Relaxed structures from a DFT study of one Ag atom on free-standing graphene with a divacancy whose 4 rim atoms are replaced by O

They can include metastable forms and reference structures, such as a clean host or a free molecule. Learned potentials proposed many of the starting structures, and made any amorphous part.

A slab (AgC66O4, net moment 1 μB), relaxed in r2SCAN+rVV10:
71
Lattice="14.7285 0 0 -7.3642 12.7552 0 0 0 14" pbc="T T F"
O 5.516 12.339 5.659
C 9.225 0.343 5.823
O 1.861 0.406 5.823
C 4.278 0.366 5.811
C 6.752 0.351 5.81
C 11.759 1.73 5.835
O -0.571 1.81 5.85
C 1.845 1.783 5.819
C 4.302 1.79 5.817
C 6.768 1.768 5.82
C 9.246 1.758 5.831
C 0.63 2.484 5.822
C 3.07 2.493 5.816
C 5.531 2.48 5.82
C 8.005 2.47 5.825
C 10.493 2.45 5.825
C 12.953 2.489 5.806
C -1.812 3.887 5.793
C 0.634 3.899 5.806
C 3.076 3.905 5.813
C 5.535 3.898 5.82
C 7.998 3.887 5.821
C 10.465 3.873 5.81
C -0.591 4.617 5.797
C 1.854 4.61 5.804
C 4.309 4.606 5.816
C 6.765 4.598 5.82
C 9.226 4.592 5.812
C 11.678 4.596 5.797
C -3.061 6.02 5.793
C -0.607 6.025 5.791
C 1.844 6.029 5.798
C 4.303 6.02 5.812
C 6.756 6.013 5.815
C 9.217 6.011 5.807
C -1.842 6.741 5.788
C 0.619 6.737 5.791
C 3.072 6.731 5.802
C 5.53 6.721 5.813
C 7.982 6.726 5.81
C 10.436 6.734 5.799
C 3.066 8.144 5.795
C 5.521 8.14 5.808
C 7.966 8.135 5.803
C -4.303 8.158 5.796
C -1.852 8.16 5.787
C 0.61 8.152 5.784
C 4.299 8.846 5.802
C -3.09 8.88 5.791
C -0.623 8.864 5.784
C 1.838 8.851 5.78
C 6.741 8.85 5.802
C 9.187 8.868 5.796
C -5.58 10.265 5.789
C -3.118 10.304 5.795
C -0.629 10.278 5.79
C 1.841 10.269 5.772
C 4.306 10.258 5.786
C 6.745 10.265 5.786
O 7.944 10.94 5.772
C -4.379 11.032 5.797
C -1.871 10.992 5.797
C 0.606 10.98 5.79
C 3.07 10.96 5.769
C 5.531 10.967 5.769
C -1.852 12.404 5.805
C 0.621 12.396 5.805
C 3.089 12.376 5.825
C -4.316 12.456 5.809
C 11.703 0.288 5.915
Ag 11.68 0.276 8.341

A slab (AgC66O4, net moment 1 μB), relaxed in r2SCAN+rVV10:
71
Lattice="14.7285 0 0 -7.3642 12.7552 0 0 0 14" pbc="T T F"
O 1.855 0.407 5.846
O -0.577 1.811 5.846
C 1.839 1.789 5.849
C 0.627 2.488 5.849
C 11.68 0.299 5.859
C 4.271 0.367 5.862
C 6.746 0.354 5.869
C 9.218 0.35 5.868
C 11.745 1.722 5.861
C 4.294 1.793 5.86
C 6.76 1.772 5.868
C 9.237 1.761 5.868
C 3.065 2.496 5.855
C 5.523 2.483 5.864
C 7.993 2.474 5.869
C 10.483 2.451 5.866
C 12.945 2.489 5.856
C -1.82 3.884 5.862
C 0.627 3.904 5.856
C 3.07 3.908 5.858
C 5.528 3.901 5.864
C 7.989 3.89 5.868
C 10.457 3.874 5.868
C -0.596 4.617 5.861
C 1.848 4.614 5.859
C 4.302 4.609 5.862
C 6.757 4.602 5.867
C 9.218 4.595 5.869
C 11.67 4.596 5.867
C -3.068 6.02 5.869
C -0.613 6.026 5.866
C 1.838 6.031 5.863
C 4.295 6.023 5.863
C 6.749 6.017 5.865
C 9.209 6.014 5.869
C -1.848 6.742 5.869
C 0.613 6.739 5.866
C 3.066 6.733 5.864
C 5.523 6.724 5.863
C 7.975 6.73 5.866
C 10.43 6.735 5.869
C 3.059 8.147 5.865
C 5.514 8.142 5.861
C 7.958 8.139 5.863
C -4.308 8.16 5.869
C -1.856 8.161 5.871
C 0.604 8.154 5.869
C 4.292 8.847 5.862
C -3.096 8.881 5.87
C -0.627 8.865 5.871
C 1.834 8.854 5.868
C 6.735 8.852 5.859
C 9.181 8.872 5.864
C -5.583 10.266 5.859
C -3.121 10.305 5.868
C -0.632 10.282 5.872
C 1.839 10.272 5.868
C 4.296 10.26 5.86
C 6.734 10.267 5.853
O 7.938 10.945 5.85
C -4.383 11.034 5.862
C -1.875 10.995 5.87
C 0.601 10.984 5.871
C 3.067 10.962 5.864
C 5.522 10.967 5.853
O 5.507 12.348 5.85
C -1.857 12.405 5.868
C 0.616 12.401 5.87
C 3.09 12.388 5.864
C -4.319 12.457 5.857
Ag -0.002 0.001 8.154

A slab (AgC66O4), relaxed in r2SCAN+rVV10:
71
Lattice="14.7285 0 0 -7.3642 12.7552 0 0 0 14" pbc="T T F"
O 4.963 12.656 5.524
C 11.617 0.362 6.407
C 11.719 1.786 6.822
O -0.594 1.818 6.88
C 12.922 2.514 6.877
C 9.235 1.765 7
C 0.621 2.482 6.988
C 10.471 2.479 6.97
C -1.814 3.91 6.992
C 0.633 3.898 7.024
C 10.457 3.891 7.039
C -0.591 4.625 7.036
C 11.676 4.607 7.04
C 3.087 12.381 6.978
C 9.231 0.34 7.052
O 1.855 0.395 7.134
C 1.835 1.771 7.069
C 4.294 1.78 7.12
C 6.761 1.762 7.104
C 3.06 2.486 7.092
C 5.524 2.472 7.104
C 8.001 2.465 7.056
C 3.071 3.897 7.081
C 5.529 3.89 7.094
C 7.994 3.885 7.076
C 1.853 4.61 7.074
C 4.306 4.598 7.097
C 6.76 4.59 7.1
C 9.221 4.595 7.085
C -3.054 6.027 7.109
C -0.598 6.032 7.102
C 1.851 6.03 7.116
C 4.305 6.012 7.128
C 6.758 6.001 7.141
C 9.222 6.008 7.136
C -1.835 6.745 7.136
C 0.629 6.744 7.14
C 3.08 6.734 7.143
C 6.75 0.349 7.153
C 4.274 0.359 7.17
C 5.533 6.71 7.165
C 7.99 6.707 7.172
C 10.442 6.731 7.152
C -4.291 8.149 7.216
C 3.084 8.148 7.199
C 5.532 8.122 7.246
C -1.84 8.163 7.192
C 0.628 8.159 7.197
C -3.079 8.877 7.226
C -0.61 8.868 7.206
C 1.858 8.862 7.23
C -3.109 10.299 7.249
C -0.616 10.279 7.209
C 1.871 10.283 7.228
C -1.863 10.989 7.217
C 0.626 10.985 7.192
C 3.112 10.988 7.211
C -4.324 12.444 7.208
C -1.852 12.4 7.191
C 0.625 12.397 7.155
C 7.985 8.107 7.254
C 6.763 8.806 7.305
C 9.201 8.843 7.289
C 4.319 8.851 7.27
C -4.377 11.021 7.292
C -5.571 10.24 7.388
C 4.36 10.266 7.406
C 6.754 10.191 7.527
O 7.971 10.87 7.596
C 5.591 10.901 7.721
Ag 13.122 0.08 8.476

A slab (C66O4), relaxed in r2SCAN+rVV10:
70
Lattice="14.7285 0 0 -7.3642 12.7552 0 0 0 14" pbc="T T F"
C 11.682 0.298 13.984
O 1.856 0.406 13.984
C 4.271 0.367 13.988
C 6.746 0.354 13.99
C 9.219 0.35 13.989
C 11.745 1.722 13.984
O -0.578 1.812 13.982
C 1.838 1.785 13.986
C 4.294 1.793 13.99
C 6.76 1.772 13.992
C 9.237 1.761 13.988
C 0.625 2.485 13.986
C 3.063 2.495 13.99
C 5.522 2.483 13.993
C 7.993 2.474 13.991
C 10.483 2.45 13.986
C 12.947 2.488 13.983
C -1.82 3.884 13.985
C 0.627 3.902 13.989
C 3.069 3.908 13.994
C 5.527 3.902 13.996
C 7.989 3.891 13.992
C 10.457 3.875 13.987
C -0.596 4.617 13.988
C 1.847 4.613 13.993
C 4.302 4.609 13.997
C 6.757 4.602 13.995
C 9.218 4.595 13.99
C 11.67 4.596 13.986
C -3.068 6.02 13.988
C -0.613 6.026 13.99
C 1.838 6.031 13.996
C 4.295 6.023 13.998
C 6.749 6.017 13.995
C 9.209 6.014 13.99
C -1.848 6.742 13.989
C 0.613 6.739 13.994
C 3.066 6.733 13.998
C 5.524 6.725 13.997
C 7.974 6.73 13.992
C 10.43 6.735 13.988
C 3.06 8.147 13.997
C 5.514 8.143 13.994
C 7.958 8.139 13.989
C -4.308 8.16 13.987
C -1.856 8.161 13.99
C 0.605 8.154 13.995
C 4.292 8.848 13.995
C -3.095 8.881 13.988
C -0.627 8.865 13.992
C 1.834 8.854 13.996
C 6.735 8.854 13.99
C 9.181 8.872 13.986
C -5.585 10.268 13.984
C -3.122 10.305 13.987
C -0.632 10.282 13.991
C 1.839 10.273 13.993
C 4.298 10.261 13.99
C 6.737 10.271 13.986
O 7.94 10.944 13.982
C -4.384 11.034 13.985
C -1.875 10.995 13.989
C 0.601 10.984 13.992
C 3.068 10.963 13.99
C 5.524 10.971 13.986
O 5.506 12.349 13.983
C -1.857 12.405 13.989
C 0.616 12.402 13.99
C 3.091 12.389 13.987
C -4.321 12.458 13.985
